Relaxed surfaces of La3MnN5 (I4/mcm)

Miller indices refer to the conventional cell with roughly a = 6.8 Å, c = 11.2 Å. A slab's termination, or an adsorbate's site, needn't be the most stable one. Unless it was free, the lattice is the bulk crystal's, which may come from another functional.

A (101) slab (24 La, 8 Mn and 40 N atoms, net moment 8 μB), relaxed in r2SCAN:
72
Lattice="7.3966 0 0 -0.9863 12.1888 0 0 0 27.3533" pbc="T T F"
N 2.639 4.68 8.258
N 3.268 9.857 8.332
N 6.322 10.756 8.46
La 3.83 11.955 8.711
La 0.476 6.074 8.823
N 5.186 5.891 8.886
N 2.185 0.098 9.129
Mn 3.551 5.618 9.292
La 4.904 8.58 9.304
N 7.004 1.179 9.42
Mn -0.445 11.936 9.403
La 2.05 2.657 9.582
N 2.714 7.067 9.585
La 1.42 9.472 9.578
La 5.682 3.257 9.77
N -0.165 7.767 10.207
N 4.123 1.815 10.496
N 0.434 4.575 10.627
N 3.601 4.768 10.766
N 3.923 10.992 11.045
N -0.438 11.282 10.976
La 5.816 6.1 11.746
La 1.709 12.17 11.781
N 1.302 2.113 11.944
N 4.455 8.203 11.875
La 6.367 0.575 12.233
Mn 0.448 3.622 12.16
La 2.232 6.686 12.203
Mn 3.686 9.741 12.232
N 6.118 3.349 12.331
N 1.947 9.49 12.32
La -0.478 9.432 12.646
La 3.726 3.316 12.723
N 1.193 4.336 13.539
N 4.172 5.615 13.57
N -0.224 7.028 13.591
N 3.985 0.721 13.815
N 4.415 10.218 13.762
N 0.02 11.631 13.783
La 1.452 1.74 14.63
La 4.669 7.813 14.707
N 6.456 1.708 15.022
N 2.244 7.756 15.033
La 6.207 4.482 15.12
Mn 0.506 7.504 15.122
Mn 4.73 1.435 15.193
La 1.959 10.56 15.15
N 3.876 2.944 15.41
N -0.264 9.043 15.478
La 2.482 5.076 15.572
La 5.772 11.145 15.608
N 0.268 6.253 16.308
N 4.629 5.964 16.377
N 1.577 0.289 16.587
N 4.744 0.482 16.726
N 1.055 3.242 16.857
N 4.356 9.479 17.146
La 6.892 1.8 17.583
La 3.128 2.4 17.771
La 2.771 7.774 17.776
N 1.478 10.179 17.768
N 5.57 3.878 17.934
Mn 4.636 5.31 17.95
La 6.685 8.665 18.049
Mn 0.641 11.628 18.062
N 2.993 4.959 18.225
La 3.715 11.171 18.53
N 6.402 11.354 18.467
La 0.362 5.29 18.642
N 5.267 6.489 18.893
N 0.924 7.389 19.022
N 2.539 0.377 19.095

A (101) slab (12 La, 4 Mn and 20 N atoms, net moment 4 μB), relaxed in r2SCAN with the first 15 atoms held:
36
Lattice="6.8858 0 0 -3.4429 6.5465 0 0 0 27.2569" pbc="T T F"
La 5.673 2.287 11.78
N 4.409 0.138 11.938
Mn 0 5.293 12.212
La 3.443 5.293 12.212
N 0.966 3.901 12.487
La 2.23 1.753 12.645
N -0.966 5.669 13.58
N 0 1.114 13.677
N 4.409 3.107 13.773
La 4.656 0.476 14.709
N 2.477 4.874 14.866
La 0 3.482 15.141
Mn 3.443 3.482 15.141
N 2.477 2.091 15.416
La -2.23 6.488 15.573
N 0.034 4.822 8.348
N 1.389 0.623 8.409
La -2.043 4.255 8.664
N 5.843 1.818 9.144
La 3.75 0.326 9.37
Mn 0.092 0.571 9.417
La 1.374 3.375 9.492
N 2.784 5.611 9.51
N 3.402 2.854 10.636
N 0.693 0.904 10.973
N -1.05 4.929 10.952
N 6.075 1.286 16.515
N 4.342 3.952 16.642
N 0.097 5.987 16.941
La 2.209 5.283 17.575
La 3.305 1.711 17.807
N 0.859 3.214 17.873
Mn -0.092 1.704 18.08
N 0.923 0.282 18.363
La -1.207 4.584 18.483
N 5.42 2.105 19.025

A (112) slab (18 La, 6 Mn and 30 N atoms, net moment 6 μB), relaxed in r2SCAN:
54
Lattice="7.3966 0 0 0 9.738 0 0 0 26.6359" pbc="T T F"
La 5.948 8.909 7.876
N 0.739 7.662 8.009
La 1.863 0.041 8.144
N 3.939 9.233 8.706
N 6.864 1.071 9.008
La 4.715 2.793 9.141
N 2.094 2.213 9.278
N 7.039 3.759 9.351
Mn 0.495 7.366 9.65
Mn 0.411 2.376 9.708
N 6.177 7.656 9.905
N 4.283 4.846 10.009
La 3.769 7.178 10.139
N 1.324 8.721 10.4
N 1.129 6.038 10.5
N 0.428 2.238 11.407
La 2.586 0.725 11.535
N 4.759 2.121 11.528
La 2.486 4.162 11.48
La 6.292 4.945 11.514
La 6.401 9.719 11.559
N 3.937 8.659 12.462
La 1.49 7.311 12.739
N 3.845 5.969 12.806
N 6.367 7.31 12.998
N 0.986 0 13.318
Mn 4.696 2.381 13.277
N 0.986 4.869 13.318
Mn 4.674 7.357 13.359
N 3.002 2.428 13.638
N 5.524 3.769 13.83
La 0.482 2.427 13.897
N 5.432 1.079 14.174
La 2.968 0.019 15.077
La 3.077 4.793 15.122
N 4.61 7.617 15.108
La 6.783 9.013 15.101
La 6.883 5.576 15.156
N 1.545 7.5 15.229
N 0.844 3.7 16.136
N 0.649 1.017 16.236
La 5.6 2.56 16.497
N 5.086 4.892 16.627
N 3.192 2.082 16.731
Mn 1.562 7.362 16.928
Mn 1.477 2.373 16.986
N 2.33 5.979 17.285
N 7.275 7.525 17.358
La 4.655 6.945 17.495
N 2.505 8.667 17.628
N 5.43 0.505 17.93
La 0.11 9.697 18.492
N 1.234 2.076 18.627
La 3.421 0.829 18.76

A (111) slab (30 La, 10 Mn and 50 N atoms, net moment 6 μB), relaxed in r2SCAN with the first 32 atoms held:
90
Lattice="9.738 0 0 -4.869 12.154 0 0 0 26.7931" pbc="T T F"
N 7.304 3.075 11.446
N -2.435 9.033 11.718
La 2.435 4.814 11.824
N 5.938 0.624 11.865
N 8.669 0.624 11.865
Mn 2.435 1.576 12.281
Mn 7.304 1.576 12.281
La 0 7.653 12.281
La 4.869 7.653 12.281
N 1.069 2.528 12.697
N 3.8 2.528 12.697
La 2.435 10.491 12.738
N -2.435 6.272 12.844
N 2.435 0.076 13.116
La -0.719 4.126 13.397
La 5.588 4.126 13.397
N 0 10.203 13.397
N 4.869 10.203 13.397
N 2.435 8.176 13.677
N 7.304 1.98 13.949
N 1.069 5.725 14.096
N 3.8 5.725 14.096
La -2.435 9.915 14.055
La 0 0.6 14.512
La 4.869 0.6 14.512
Mn -2.435 6.677 14.512
Mn 2.435 6.677 14.512
N -1.069 7.629 14.928
N 5.938 7.629 14.928
La 2.435 3.439 14.969
N 2.435 11.374 15.075
N 7.304 5.178 15.347
Mn 7.339 3.371 8.139
La 4.959 9.47 8.345
La 2.512 0.182 8.374
N -1.019 4.236 8.437
N 2.659 8.567 8.425
N 5.903 4.143 8.466
N 4.96 11.68 8.738
N 7.43 1.9 8.85
La 4.161 5.787 8.997
La 0.689 5.896 8.99
N 4.756 0.227 9.054
La 2.163 11.763 9.135
N -2.41 10.006 9.187
N 2.405 4.384 9.366
N 6.005 7.626 9.743
N -1.025 7.584 9.944
Mn -2.362 8.557 10.099
Mn 2.459 8.649 10.077
La 4.967 2.403 10.151
La -0.079 2.539 10.187
La 7.29 5.429 10.412
N 2.296 1.137 10.569
N 3.879 9.441 10.646
N 1.191 9.657 10.599
N 2.319 7.134 10.782
N -0.012 5.071 11.139
N 4.831 5.24 11.16
La -0.7 11.122 11.173
La -4.185 11.215 11.242
N 0.038 3.013 15.633
La 4.185 9.192 15.551
La 0.7 9.284 15.62
N 4.881 3.181 15.654
N 2.55 1.119 16.011
N -3.879 10.966 16.148
N 2.573 7.116 16.225
N -1.191 10.749 16.194
La 7.318 2.824 16.381
La 4.948 5.713 16.606
La -0.098 5.85 16.642
Mn -2.459 11.757 16.716
Mn 2.362 11.85 16.694
N 5.894 0.668 16.849
N 8.602 0.627 17.05
N 2.464 3.869 17.427
N 2.41 10.401 17.606
N 0.113 8.026 17.739
La -2.163 8.644 17.658
La 4.181 2.357 17.803
La 0.708 2.466 17.796
N 7.177 6.352 17.943
N 4.778 8.727 18.055
N -1.034 4.11 18.327
N 5.888 4.017 18.356
La 2.357 8.071 18.419
La 4.779 10.936 18.448
N -2.659 11.84 18.368
Mn 7.268 4.882 18.654

A (110) slab (18 La, 6 Mn and 30 N atoms, net moment 6 μB), relaxed in r2SCAN with the first 18 atoms held:
54
Lattice="7.3966 0 0 -0.9863 7.3306 0 0 0 28.8814" pbc="T T F"
Mn 3.698 0 12.689
N 3.815 1.712 12.689
N 6.787 1.953 12.689
Mn -0.493 3.665 12.689
N 1.188 4.009 12.689
La 3.678 4.206 12.689
La 5.937 6.79 12.689
N 1.031 6.986 12.689
N 6.121 4.349 14.055
N 3.494 6.647 14.055
La 1.603 1.833 14.405
N 0 0 15.124
La 5.301 1.833 15.124
N 3.205 3.665 15.124
La 1.109 5.498 15.124
La 4.808 5.498 15.842
N 2.916 0.684 16.192
N 0.289 2.981 16.192
La 0.364 0.416 7.885
La 2.841 3.249 7.885
Mn 6.803 3.753 7.977
Mn 2.812 7.243 7.977
N 5.363 0.357 8.132
N 5.239 3.308 8.132
N -0.362 5.363 8.132
N 2.58 5.633 8.132
N 2.701 0.872 8.776
N 0.504 2.794 8.776
La 4.808 5.498 9.536
N 0.063 0.072 10.17
N 3.142 3.593 10.17
La 5.301 1.833 10.347
La 1.109 5.498 10.347
La 1.603 1.833 10.975
N 6.134 4.338 11.285
N 3.481 6.658 11.285
N 5.441 0.318 17.518
La 0.463 0.53 17.519
La 2.742 3.135 17.519
N 5.16 3.348 17.518
Mn 6.85 3.712 17.508
N -0.411 5.435 17.518
N 2.63 5.561 17.518
Mn 2.766 7.284 17.508
N 3.003 0.608 19.028
N 0.202 3.058 19.028
La 4.808 5.498 19.505
La 5.301 1.833 19.646
La 1.109 5.498 19.646
N 0.017 0.02 19.994
N 3.188 3.645 19.994
N 3.543 0.136 20.241
N -0.337 3.529 20.241
La 1.603 1.833 20.727
